Relaxed structures from a DFT study of HCN adsorbed on W(110)

They can include metastable forms and reference structures, such as a clean host or a free molecule. Learned potentials proposed many of the starting structures, and made any amorphous part.

A slab (CHNW64), relaxed in rev-vdW-DF2 with the first 32 atoms held:
67
Lattice="10.9878 0 0 -3.6626 10.3594 0 0 0 22.5" pbc="T T F"
W 0 0 6
W 2.747 0 6
W 5.494 0 6
W 8.241 0 6
W -0.916 2.59 6
W 1.831 2.59 6
W 4.578 2.59 6
W 7.325 2.59 6
W -1.831 5.18 6
W 0.916 5.18 6
W 3.663 5.18 6
W 6.41 5.18 6
W -2.747 7.769 6
W 0 7.769 6
W 2.747 7.769 6
W 5.494 7.769 6
W 0.916 1.295 8.243
W 3.663 1.295 8.243
W 6.41 1.295 8.243
W 9.156 1.295 8.243
W 0 3.885 8.243
W 2.747 3.885 8.243
W 5.494 3.885 8.243
W 8.241 3.885 8.243
W -0.916 6.475 8.243
W 1.831 6.475 8.243
W 4.578 6.475 8.243
W 7.325 6.475 8.243
W -1.831 9.064 8.243
W 0.916 9.064 8.243
W 3.663 9.064 8.243
W 6.41 9.064 8.243
W 5.491 0.001 10.491
W 1.824 2.593 10.503
W 4.575 2.592 10.486
W 7.324 2.592 10.491
W 10.063 2.574 10.467
W -1.824 5.173 10.502
W 0.917 5.179 10.497
W 3.658 5.185 10.503
W 6.41 5.181 10.485
W -2.743 7.767 10.485
W 0.008 7.765 10.502
W 2.759 7.783 10.467
W 5.499 7.767 10.492
W -3.659 10.356 10.492
W -0.916 10.358 10.485
W 4.58 10.358 10.496
W 9.167 1.305 12.648
W 8.221 3.878 12.646
W 0.916 9.085 12.647
W 3.656 9.051 12.648
W 0.925 1.269 12.656
W 3.657 1.301 12.657
W 6.414 1.292 12.655
W -0.014 3.848 12.688
W 2.77 3.868 12.709
W 5.486 3.888 12.657
W -0.965 6.509 12.717
W 1.862 6.5 12.688
W 4.605 6.474 12.656
W 7.328 6.471 12.661
W -1.827 9.063 12.661
W 6.407 9.066 12.659
N 0.331 5.593 13.954
C 1.448 4.803 14.193
H 1.705 4.622 15.25

A slab (CHNW64), relaxed in rev-vdW-DF2 with the first 32 atoms held:
67
Lattice="10.9878 0 0 -3.6626 10.3594 0 0 0 22.5" pbc="T T F"
W 0 0 6
W 2.747 0 6
W 5.494 0 6
W 8.241 0 6
W -0.916 2.59 6
W 1.831 2.59 6
W 4.578 2.59 6
W 7.325 2.59 6
W -1.831 5.18 6
W 0.916 5.18 6
W 3.663 5.18 6
W 6.41 5.18 6
W -2.747 7.769 6
W 0 7.769 6
W 2.747 7.769 6
W 5.494 7.769 6
W 0.916 1.295 8.243
W 3.663 1.295 8.243
W 6.41 1.295 8.243
W 9.156 1.295 8.243
W 0 3.885 8.243
W 2.747 3.885 8.243
W 5.494 3.885 8.243
W 8.241 3.885 8.243
W -0.916 6.475 8.243
W 1.831 6.475 8.243
W 4.578 6.475 8.243
W 7.325 6.475 8.243
W -1.831 9.064 8.243
W 0.916 9.064 8.243
W 3.663 9.064 8.243
W 6.41 9.064 8.243
W 2.748 0.001 10.481
W -0.907 2.586 10.483
W 1.832 2.591 10.484
W 4.57 2.599 10.479
W 7.327 2.587 10.503
W 0.915 5.183 10.495
W 3.661 5.187 10.49
W 6.41 5.181 10.497
W 9.15 5.172 10.503
W -2.743 7.762 10.489
W -0.002 7.766 10.495
W 2.752 7.768 10.485
W 5.487 7.771 10.501
W 1.825 10.345 10.473
W -3.653 10.353 10.479
W 4.575 10.357 10.496
W 6.494 9.02 12.643
W 0.911 9.074 12.629
W 0.917 1.289 12.655
W 3.659 1.31 12.654
W 9.251 1.271 12.697
W 6.297 1.385 12.665
W 8.215 3.827 12.709
W 0.008 3.874 12.65
W 2.74 3.897 12.659
W 5.441 3.944 12.664
W 7.329 6.437 12.671
W -0.921 6.451 12.657
W 1.845 6.503 12.653
W 4.579 6.52 12.671
W -1.822 9.056 12.661
W 3.71 9.156 12.754
N 7.676 0.389 13.987
C 7.795 1.75 14.248
H 7.757 2.117 15.279
